Relaxed structures from a DFT study of interstitial Cu in Si (Fd-3m)

They can include metastable forms and reference structures, such as a clean host or a free molecule. Learned potentials proposed many of the starting structures, and made any amorphous part.

A periodic cell (CuSi216, net moment 1 μB), relaxed in HSE06:
217
Lattice="16.3327 0 0 0 0 16.3327 0 -16.3327 0" pbc="T T T"
Si 6.124 -15.653 0.681
Si 0.686 -15.648 0.685
Si 11.528 -15.612 0.721
Si 3.403 -12.929 0.681
Si 8.834 -12.917 0.677
Si 14.295 -12.925 0.685
Si 0.682 -10.208 0.681
Si 6.122 -10.206 0.681
Si 11.569 -10.208 0.681
Si 3.405 -7.489 0.681
Si 8.846 -7.487 0.681
Si 14.291 -7.486 0.681
Si 0.694 -4.777 0.677
Si 6.124 -4.765 0.681
Si 11.564 -4.77 0.685
Si 14.332 -2.083 0.721
Si 3.403 -2.042 0.681
Si 8.841 -2.046 0.685
Si 4.763 -14.291 2.042
Si 15.654 -14.29 2.043
Si 2.042 -11.569 2.041
Si 7.48 -11.564 2.044
Si 12.929 -11.567 2.042
Si 4.764 -8.847 2.042
Si 10.208 -8.847 2.042
Si 15.652 -8.848 2.042
Si 2.047 -6.131 2.044
Si 7.486 -6.125 2.041
Si 12.93 -6.128 2.042
Si 4.764 -3.403 2.042
Si 10.206 -3.405 2.043
Si 2.044 -0.681 2.042
Si 7.483 -0.681 2.042
Si 10.168 -14.252 2.081
Si 15.691 -3.443 2.081
Si 12.93 -0.681 2.059
Si 3.403 -15.652 3.404
Si 8.833 -15.656 3.416
Si 14.295 -15.648 3.409
Si 0.682 -12.929 3.404
Si 6.123 -12.93 3.403
Si 11.573 -12.917 3.416
Si 3.403 -10.208 3.403
Si 8.846 -10.207 3.403
Si 14.291 -10.208 3.404
Si 0.681 -7.488 3.403
Si 6.125 -7.486 3.403
Si 11.569 -7.487 3.404
Si 3.404 -4.765 3.403
Si 8.845 -4.766 3.404
Si 14.287 -4.777 3.416
Si 0.694 -2.038 3.416
Si 6.124 -2.042 3.404
Si 11.564 -2.047 3.408
Si 2.042 -14.292 4.764
Si 7.48 -14.289 4.77
Si 12.929 -14.291 4.766
Si 4.763 -11.569 4.764
Si 10.206 -11.564 4.77
Si 15.652 -11.569 4.764
Si 2.042 -8.848 4.764
Si 7.485 -8.846 4.764
Si 12.93 -8.847 4.764
Si 4.764 -6.125 4.764
Si 10.208 -6.125 4.764
Si 15.654 -6.131 4.77
Si 2.047 -3.405 4.77
Si 7.486 -3.403 4.764
Si 12.93 -3.403 4.766
Si 4.764 -0.681 4.764
Si 10.207 -0.681 4.766
Si 15.652 -0.681 4.766
Si 0.682 -15.652 6.125
Si 6.122 -15.653 6.127
Si 11.569 -15.653 6.125
Si 3.403 -12.931 6.125
Si 8.846 -12.93 6.127
Si 14.291 -12.929 6.125
Si 0.68 -10.208 6.125
Si 6.125 -10.208 6.125
Si 11.569 -10.206 6.127
Si 3.402 -7.486 6.125
Si 8.847 -7.486 6.125
Si 14.291 -7.489 6.127
Si 0.681 -4.765 6.127
Si 6.125 -4.764 6.125
Si 11.569 -4.765 6.125
Si 3.405 -2.042 6.127
Si 8.846 -2.042 6.125
Si 14.291 -2.042 6.125
Si 4.764 -14.291 7.486
Si 10.208 -14.291 7.487
Si 15.652 -14.291 7.485
Si 2.042 -11.569 7.485
Si 7.485 -11.569 7.487
Si 12.93 -11.569 7.486
Si 4.764 -8.847 7.486
Si 10.207 -8.847 7.486
Si 15.652 -8.847 7.486
Si 2.042 -6.125 7.487
Si 7.485 -6.125 7.485
Si 12.93 -6.126 7.486
Si 4.764 -3.403 7.486
Si 10.208 -3.403 7.485
Si 15.652 -3.403 7.487
Si 2.042 -0.681 7.486
Si 7.485 -0.681 7.486
Si 12.93 -0.681 7.486
Si 3.405 -15.653 8.845
Si 8.846 -15.652 8.847
Si 14.291 -15.653 8.847
Si 0.681 -12.93 8.845
Si 6.125 -12.931 8.847
Si 11.569 -12.929 8.847
Si 3.402 -10.208 8.847
Si 8.847 -10.208 8.847
Si 14.291 -10.206 8.845
Si 0.68 -7.486 8.847
Si 6.125 -7.486 8.847
Si 11.569 -7.489 8.845
Si 3.403 -4.764 8.847
Si 8.846 -4.765 8.845
Si 14.291 -4.765 8.847
Si 0.682 -2.042 8.847
Si 6.122 -2.042 8.845
Si 11.569 -2.042 8.847
Si 2.047 -14.289 10.202
Si 7.486 -14.292 10.208
Si 12.93 -14.291 10.206
Si 4.765 -11.569 10.208
Si 10.208 -11.569 10.208
Si 15.654 -11.564 10.202
Si 2.042 -8.846 10.208
Si 7.485 -8.848 10.208
Si 12.93 -8.847 10.208
Si 4.763 -6.125 10.208
Si 10.206 -6.131 10.202
Si 15.652 -6.125 10.208
Si 2.042 -3.403 10.208
Si 7.48 -3.405 10.202
Si 12.929 -3.403 10.206
Si 4.764 -0.681 10.208
Si 10.207 -0.681 10.206
Si 15.653 -0.68 10.206
Si 0.694 -15.656 11.556
Si 6.124 -15.652 11.568
Si 11.564 -15.648 11.563
Si 3.404 -12.93 11.568
Si 8.845 -12.929 11.568
Si 14.287 -12.917 11.556
Si 0.681 -10.207 11.569
Si 6.125 -10.208 11.569
Si 11.569 -10.208 11.568
Si 3.403 -7.486 11.569
Si 8.846 -7.488 11.569
Si 14.291 -7.486 11.568
Si 0.682 -4.766 11.568
Si 6.123 -4.765 11.569
Si 11.573 -4.777 11.556
Si 3.403 -2.042 11.568
Si 8.834 -2.038 11.556
Si 14.296 -2.046 11.563
Si 4.764 -14.291 12.93
Si 10.206 -14.29 12.929
Si 15.691 -14.252 12.891
Si 2.047 -11.564 12.928
Si 7.486 -11.569 12.931
Si 12.93 -11.567 12.93
Si 4.764 -8.847 12.93
Si 10.208 -8.848 12.93
Si 15.652 -8.847 12.93
Si 2.042 -6.125 12.931
Si 7.48 -6.131 12.928
Si 12.929 -6.128 12.93
Si 4.763 -3.403 12.93
Si 10.168 -3.443 12.891
Si 15.654 -3.405 12.929
Si 2.044 -0.68 12.93
Si 7.483 -0.681 12.93
Si 12.93 -0.681 12.913
Si 3.403 -15.653 14.291
Si 8.841 -15.648 14.287
Si 14.332 -15.612 14.251
Si 0.694 -12.917 14.295
Si 6.124 -12.929 14.291
Si 11.564 -12.925 14.287
Si 3.405 -10.206 14.291
Si 8.845 -10.208 14.291
Si 14.291 -10.208 14.291
Si 0.682 -7.486 14.291
Si 6.122 -7.489 14.291
Si 11.569 -7.486 14.291
Si 3.403 -4.765 14.291
Si 8.833 -4.777 14.295
Si 14.296 -4.77 14.287
Si 11.528 -2.083 14.251
Si 0.686 -2.046 14.287
Si 6.124 -2.042 14.291
Si 2.044 -14.291 15.652
Si 7.483 -14.291 15.653
Si 12.93 -14.274 15.652
Si 4.764 -11.569 15.652
Si 10.207 -11.567 15.653
Si 15.653 -11.567 15.652
Si 2.042 -8.847 15.652
Si 7.485 -8.847 15.652
Si 12.93 -8.847 15.652
Si 4.764 -6.126 15.652
Si 10.207 -6.128 15.652
Si 15.652 -6.128 15.653
Si 2.044 -3.403 15.653
Si 7.483 -3.403 15.652
Si 12.93 -3.42 15.652
Si 4.764 -0.681 15.652
Si 10.191 -0.681 15.652
Cu 12.93 -0.681 15.652
Si 15.669 -0.681 15.652

A periodic cell (CuSi216, charge +1), relaxed in HSE06:
217
Lattice="16.3327 0 0 0 0 16.3327 0 -16.3327 0" pbc="T T T"
Si 0.682 -15.652 0.68
Si 6.125 -15.652 0.68
Si 11.568 -15.652 0.68
Si 3.404 -12.931 0.68
Si 8.846 -12.931 0.681
Si 14.291 -12.931 0.68
Si 0.682 -10.209 0.68
Si 6.125 -10.209 0.68
Si 11.568 -10.209 0.68
Si 3.403 -7.486 0.68
Si 8.846 -7.486 0.68
Si 14.291 -7.486 0.68
Si 0.682 -4.763 0.681
Si 6.125 -4.763 0.68
Si 11.568 -4.763 0.68
Si 3.404 -2.041 0.681
Si 8.846 -2.041 0.68
Si 14.291 -2.041 0.68
Si 4.764 -14.292 2.041
Si 10.207 -14.292 2.041
Si 15.652 -14.294 2.039
Si 2.043 -11.57 2.039
Si 7.485 -11.57 2.041
Si 12.928 -11.571 2.04
Si 4.766 -8.847 2.039
Si 10.206 -8.849 2.04
Si 15.652 -8.847 2.039
Si 2.043 -6.123 2.04
Si 7.483 -6.125 2.039
Si 12.93 -6.125 2.039
Si 4.764 -3.402 2.041
Si 10.207 -3.402 2.039
Si 15.654 -3.401 2.04
Si 2.043 -0.68 2.041
Si 7.485 -0.68 2.041
Si 12.93 -0.678 2.039
Si 3.404 -15.653 3.401
Si 8.846 -15.652 3.401
Si 14.291 -15.652 3.402
Si 0.684 -12.936 3.396
Si 6.125 -12.931 3.401
Si 11.569 -12.932 3.401
Si 3.409 -10.212 3.397
Si 8.845 -10.209 3.401
Si 14.291 -10.208 3.398
Si 0.681 -7.486 3.398
Si 6.125 -7.486 3.402
Si 11.569 -7.486 3.398
Si 3.404 -4.763 3.401
Si 8.841 -4.76 3.397
Si 14.291 -4.764 3.398
Si 0.681 -2.04 3.401
Si 6.124 -2.041 3.401
Si 11.565 -2.036 3.397
Si 2.043 -14.293 4.762
Si 7.485 -14.292 4.763
Si 12.928 -14.293 4.762
Si 4.766 -11.57 4.762
Si 10.203 -11.574 4.758
Si 15.646 -11.582 4.751
Si 12.921 -8.856 4.758
Si 2.054 -8.841 4.751
Si 7.484 -8.849 4.762
Si 4.765 -6.123 4.762
Si 10.195 -6.131 4.751
Si 15.662 -6.116 4.758
Si 2.047 -3.398 4.758
Si 7.484 -3.402 4.762
Si 12.937 -3.39 4.751
Si 4.764 -0.68 4.763
Si 10.207 -0.679 4.762
Si 15.654 -0.679 4.762
Si 0.682 -15.652 6.124
Si 6.125 -15.652 6.123
Si 11.568 -15.652 6.124
Si 3.409 -12.936 6.121
Si 8.845 -12.932 6.124
Si 14.291 -12.935 6.124
Si 0.72 -10.247 6.085
Si 6.125 -10.209 6.124
Si 11.563 -10.214 6.119
Si 3.407 -7.486 6.124
Si 8.842 -7.486 6.124
Si 14.291 -7.486 6.101
Si 0.686 -4.758 6.119
Si 6.125 -4.763 6.124
Si 11.53 -4.725 6.086
Si 3.404 -2.04 6.124
Si 8.841 -2.036 6.121
Si 14.291 -2.037 6.124
Si 15.696 -8.891 7.441
Si 12.886 -6.081 7.442
Si 4.766 -14.294 7.486
Si 10.206 -14.293 7.484
Si 15.652 -14.294 7.485
Si 2.054 -11.582 7.492
Si 7.484 -11.571 7.484
Si 12.921 -11.574 7.476
Si 10.203 -8.856 7.476
Si 4.766 -8.847 7.485
Si 2.047 -6.116 7.476
Si 7.483 -6.125 7.485
Si 4.765 -3.401 7.484
Si 10.196 -3.39 7.492
Si 15.662 -3.397 7.476
Si 2.043 -0.679 7.484
Si 7.483 -0.678 7.486
Si 12.93 -0.678 7.485
Si 3.403 -15.652 8.847
Si 8.846 -15.652 8.847
Si 14.291 -15.652 8.847
Si 0.681 -12.935 8.846
Si 6.125 -12.931 8.847
Si 11.569 -12.935 8.847
Si 3.408 -10.208 8.846
Si 8.842 -10.208 8.847
Si 14.291 -10.231 8.847
Si 0.704 -7.486 8.847
Si 6.125 -7.486 8.847
Si 11.546 -7.486 8.847
Cu 14.291 -7.486 8.847
Si 3.408 -4.764 8.847
Si 8.842 -4.764 8.846
Si 14.291 -4.74 8.847
Si 0.681 -2.037 8.847
Si 6.125 -2.041 8.847
Si 11.569 -2.037 8.846
Si 2.043 -14.293 10.21
Si 7.483 -14.294 10.208
Si 12.93 -14.294 10.208
Si 4.765 -11.571 10.21
Si 10.195 -11.582 10.201
Si 15.662 -11.574 10.217
Si 2.047 -8.856 10.217
Si 7.483 -8.847 10.208
Si 4.766 -6.125 10.208
Si 10.203 -6.115 10.217
Si 2.054 -3.39 10.201
Si 7.484 -3.401 10.21
Si 12.921 -3.397 10.217
Si 4.766 -0.678 10.208
Si 10.206 -0.679 10.21
Si 15.653 -0.678 10.208
Si 12.886 -8.891 10.252
Si 15.696 -6.081 10.252
Si 0.682 -15.652 11.57
Si 6.125 -15.652 11.57
Si 11.568 -15.652 11.57
Si 3.404 -12.932 11.569
Si 8.841 -12.936 11.573
Si 14.291 -12.935 11.569
Si 0.686 -10.214 11.575
Si 6.125 -10.209 11.57
Si 11.53 -10.247 11.608
Si 3.408 -7.486 11.569
Si 8.842 -7.486 11.569
Si 14.291 -7.486 11.592
Si 6.125 -4.763 11.57
Si 11.563 -4.758 11.575
Si 0.72 -4.725 11.608
Si 3.409 -2.036 11.573
Si 8.845 -2.04 11.569
Si 14.291 -2.037 11.569
Si 4.764 -14.292 12.931
Si 10.207 -14.293 12.931
Si 15.654 -14.293 12.932
Si 2.047 -11.574 12.935
Si 7.484 -11.57 12.931
Si 12.937 -11.582 12.942
Si 15.662 -8.856 12.935
Si 4.765 -8.849 12.932
Si 10.196 -8.841 12.942
Si 2.054 -6.131 12.942
Si 7.484 -6.123 12.932
Si 12.921 -6.115 12.935
Si 4.766 -3.402 12.931
Si 10.203 -3.398 12.935
Si 15.646 -3.39 12.942
Si 2.043 -0.679 12.931
Si 7.485 -0.68 12.931
Si 12.928 -0.679 12.932
Si 3.404 -15.652 14.292
Si 8.846 -15.653 14.292
Si 14.291 -15.652 14.292
Si 0.681 -12.932 14.293
Si 6.124 -12.931 14.292
Si 11.565 -12.936 14.297
Si 3.404 -10.209 14.293
Si 8.841 -10.212 14.297
Si 14.291 -10.208 14.296
Si 0.681 -7.486 14.296
Si 6.125 -7.486 14.292
Si 11.569 -7.486 14.296
Si 3.409 -4.76 14.297
Si 8.845 -4.763 14.293
Si 14.291 -4.764 14.296
Si 0.684 -2.036 14.297
Si 6.125 -2.041 14.292
Si 11.569 -2.04 14.293
Si 2.043 -14.292 15.653
Si 7.485 -14.292 15.653
Si 12.93 -14.294 15.654
Si 4.764 -11.57 15.653
Si 10.207 -11.57 15.654
Si 15.654 -11.571 15.654
Si 2.043 -8.849 15.654
Si 7.483 -8.847 15.654
Si 12.93 -8.847 15.655
Si 4.766 -6.125 15.654
Si 10.206 -6.123 15.654
Si 15.652 -6.125 15.655
Si 2.043 -3.402 15.654
Si 7.485 -3.402 15.653
Si 12.928 -3.401 15.654
Si 4.764 -0.68 15.653
Si 10.207 -0.68 15.653
Si 15.652 -0.678 15.654

A periodic cell (CuSi216, charge +1), relaxed in HSE06:
217
Lattice="16.3327 0 0 0 0 16.3327 0 -16.3327 0" pbc="T T T"
Si 6.122 -15.652 0.681
Si 0.686 -15.643 0.69
Si 11.526 -15.609 0.724
Si 3.404 -12.929 0.682
Si 8.835 -12.918 0.674
Si 14.301 -12.925 0.689
Si 0.682 -10.207 0.682
Si 6.123 -10.206 0.68
Si 11.569 -10.206 0.68
Si 3.405 -7.489 0.68
Si 8.845 -7.488 0.682
Si 14.291 -7.489 0.68
Si 0.693 -4.777 0.674
Si 6.123 -4.766 0.682
Si 11.56 -4.769 0.69
Si 8.842 -2.051 0.689
Si 14.336 -2.087 0.725
Si 3.405 -2.042 0.68
Si 4.764 -14.29 2.042
Si 15.658 -14.285 2.047
Si 2.043 -11.568 2.042
Si 7.48 -11.564 2.045
Si 12.93 -11.564 2.042
Si 4.764 -8.847 2.042
Si 10.207 -8.847 2.042
Si 15.653 -8.847 2.042
Si 2.048 -6.131 2.045
Si 7.484 -6.127 2.042
Si 12.931 -6.13 2.041
Si 4.764 -3.404 2.042
Si 10.202 -3.409 2.047
Si 2.047 -0.681 2.041
Si 7.481 -0.681 2.042
Si 10.169 -14.253 2.08
Si 15.692 -3.443 2.081
Si 12.931 -0.681 2.065
Si 3.404 -15.651 3.404
Si 8.835 -15.659 3.415
Si 14.301 -15.643 3.407
Si 0.686 -12.925 3.407
Si 6.123 -12.929 3.404
Si 11.576 -12.918 3.415
Si 3.404 -10.208 3.403
Si 8.846 -10.206 3.404
Si 14.293 -10.207 3.404
Si 0.682 -7.488 3.403
Si 6.124 -7.487 3.403
Si 11.567 -7.488 3.404
Si 3.405 -4.765 3.403
Si 8.842 -4.769 3.407
Si 14.285 -4.777 3.415
Si 11.56 -2.051 3.408
Si 0.693 -2.036 3.415
Si 6.123 -2.044 3.404
Si 2.043 -14.291 4.765
Si 7.48 -14.288 4.769
Si 12.93 -14.291 4.768
Si 4.763 -11.568 4.764
Si 10.204 -11.563 4.769
Si 15.653 -11.568 4.765
Si 2.043 -8.848 4.764
Si 7.485 -8.847 4.764
Si 12.93 -8.847 4.764
Si 4.764 -6.126 4.764
Si 10.208 -6.127 4.765
Si 15.656 -6.131 4.769
Si 2.048 -3.407 4.769
Si 7.484 -3.403 4.765
Si 12.931 -3.403 4.768
Si 4.764 -0.681 4.764
Si 10.208 -0.681 4.768
Si 15.653 -0.681 4.768
Si 0.682 -15.651 6.126
Si 6.123 -15.653 6.127
Si 11.569 -15.652 6.127
Si 3.404 -12.929 6.125
Si 8.846 -12.929 6.127
Si 14.293 -12.929 6.126
Si 0.682 -10.208 6.125
Si 6.124 -10.208 6.125
Si 11.569 -10.206 6.127
Si 3.403 -7.487 6.125
Si 8.846 -7.487 6.125
Si 14.291 -7.489 6.127
Si 0.682 -4.765 6.126
Si 6.124 -4.765 6.125
Si 11.567 -4.766 6.126
Si 3.405 -2.042 6.127
Si 8.845 -2.044 6.126
Si 14.292 -2.042 6.127
Si 4.764 -14.29 7.485
Si 10.207 -14.29 7.486
Si 15.653 -14.29 7.485
Si 2.043 -11.568 7.485
Si 7.485 -11.568 7.486
Si 12.93 -11.569 7.485
Si 4.764 -8.847 7.485
Si 10.207 -8.847 7.485
Si 15.654 -8.847 7.486
Si 2.043 -6.126 7.486
Si 7.485 -6.126 7.485
Si 12.93 -6.126 7.485
Si 4.764 -3.404 7.486
Si 10.207 -3.404 7.485
Si 15.653 -3.404 7.485
Si 2.042 -0.681 7.485
Si 7.485 -0.681 7.485
Si 12.93 -0.681 7.485
Si 3.405 -15.653 8.844
Si 8.845 -15.651 8.845
Si 14.292 -15.652 8.844
Si 0.682 -12.929 8.844
Si 6.124 -12.929 8.846
Si 11.567 -12.929 8.845
Si 3.403 -10.208 8.846
Si 8.846 -10.207 8.846
Si 14.291 -10.206 8.844
Si 0.682 -7.487 8.846
Si 6.124 -7.487 8.846
Si 11.569 -7.489 8.844
Si 3.404 -4.765 8.846
Si 8.846 -4.765 8.844
Si 14.293 -4.766 8.845
Si 0.682 -2.044 8.845
Si 6.123 -2.042 8.844
Si 11.569 -2.042 8.844
Si 2.048 -14.288 10.201
Si 7.484 -14.291 10.206
Si 12.93 -14.291 10.203
Si 4.764 -11.568 10.206
Si 10.208 -11.568 10.206
Si 15.656 -11.564 10.202
Si 2.043 -8.847 10.206
Si 7.485 -8.848 10.206
Si 12.93 -8.847 10.207
Si 4.763 -6.126 10.206
Si 10.204 -6.131 10.201
Si 15.653 -6.127 10.206
Si 2.043 -3.403 10.206
Si 7.48 -3.407 10.202
Si 12.93 -3.403 10.203
Si 4.764 -0.681 10.207
Si 10.208 -0.681 10.203
Si 15.653 -0.681 10.203
Si 0.693 -15.659 11.556
Si 6.123 -15.651 11.567
Si 11.56 -15.643 11.563
Si 3.405 -12.929 11.567
Si 8.842 -12.925 11.563
Si 14.285 -12.918 11.556
Si 0.682 -10.206 11.567
Si 6.124 -10.208 11.568
Si 11.567 -10.207 11.567
Si 3.404 -7.487 11.568
Si 8.846 -7.488 11.567
Si 14.293 -7.488 11.567
Si 0.686 -4.769 11.563
Si 6.123 -4.765 11.567
Si 11.576 -4.777 11.556
Si 14.301 -2.051 11.563
Si 3.404 -2.044 11.567
Si 8.835 -2.035 11.556
Si 4.764 -14.291 12.929
Si 10.202 -14.285 12.924
Si 15.691 -14.253 12.891
Si 2.048 -11.563 12.926
Si 7.484 -11.568 12.929
Si 12.93 -11.564 12.929
Si 4.764 -8.847 12.928
Si 10.207 -8.847 12.929
Si 15.653 -8.847 12.929
Si 2.043 -6.127 12.929
Si 7.48 -6.131 12.926
Si 12.93 -6.13 12.929
Si 4.764 -3.404 12.929
Si 10.169 -3.443 12.89
Si 15.658 -3.409 12.924
Si 2.047 -0.681 12.929
Si 7.481 -0.681 12.929
Si 12.93 -0.681 12.906
Si 14.335 -15.608 14.247
Si 11.525 -2.086 14.246
Si 3.405 -15.652 14.29
Si 8.842 -15.643 14.281
Si 0.693 -12.918 14.297
Si 6.123 -12.929 14.289
Si 11.56 -12.925 14.281
Si 3.405 -10.206 14.291
Si 8.845 -10.207 14.289
Si 14.292 -10.206 14.29
Si 0.682 -7.488 14.289
Si 6.122 -7.489 14.291
Si 11.569 -7.489 14.29
Si 3.404 -4.766 14.289
Si 8.835 -4.777 14.297
Si 14.301 -4.769 14.281
Si 0.686 -2.051 14.281
Si 6.122 -2.042 14.29
Si 2.047 -14.291 15.651
Si 7.481 -14.291 15.652
Si 12.93 -14.268 15.652
Si 4.764 -11.569 15.652
Si 10.208 -11.564 15.652
Si 15.653 -11.564 15.651
Si 2.042 -8.847 15.652
Si 7.485 -8.847 15.652
Si 12.93 -8.847 15.652
Si 4.764 -6.126 15.652
Si 10.208 -6.13 15.651
Si 15.652 -6.13 15.652
Si 2.047 -3.403 15.652
Si 7.481 -3.403 15.651
Si 12.93 -3.426 15.652
Si 4.764 -0.681 15.652
Si 10.185 -0.681 15.651
Cu 12.931 -0.682 15.652
Si 15.675 -0.681 15.652
